Relaxed surfaces of H3Tb3Ge4Sc2Mg2Sr (P4/nmm)

Miller indices refer to the conventional cell with roughly a = 4.2 Å, c = 31.9 Å. A slab's termination, or an adsorbate's site, needn't be the most stable one. Unless it was free, the lattice is the bulk crystal's, which may come from another functional.

A (001) slab (8 Ge, 6 H, 4 Mg, 4 Sc, 2 Sr and 6 Tb atoms), relaxed in r2SCAN:
30
Lattice="4.2165 0 0 0 4.2165 0 0 0 44.8404" pbc="T T F"
Sr 1.054 1.054 7.666
Ge 3.162 3.162 8.676
Mg 3.162 1.054 10.436
Mg 1.054 3.162 10.436
Ge 1.054 1.054 12.165
Tb 3.162 3.162 13.337
H 3.162 1.054 14.344
H 1.054 3.162 14.344
Tb 1.054 1.054 15.417
Ge 3.162 3.162 16.489
Sc 3.162 1.054 18.373
Sc 1.054 3.162 18.373
Ge 3.162 3.162 20.237
Tb 1.054 1.054 21.35
H 3.162 1.054 22.42
H 1.054 3.162 22.42
Tb 3.162 3.162 23.49
Ge 1.054 1.054 24.604
Sc 3.162 1.054 26.468
Sc 1.054 3.162 26.468
Ge 1.054 1.054 28.352
Tb 3.162 3.162 29.424
H 3.162 1.054 30.497
H 1.054 3.162 30.497
Tb 1.054 1.054 31.503
Ge 3.162 3.162 32.675
Mg 3.162 1.054 34.404
Mg 1.054 3.162 34.404
Ge 1.054 1.054 36.165
Sr 3.162 3.162 37.175
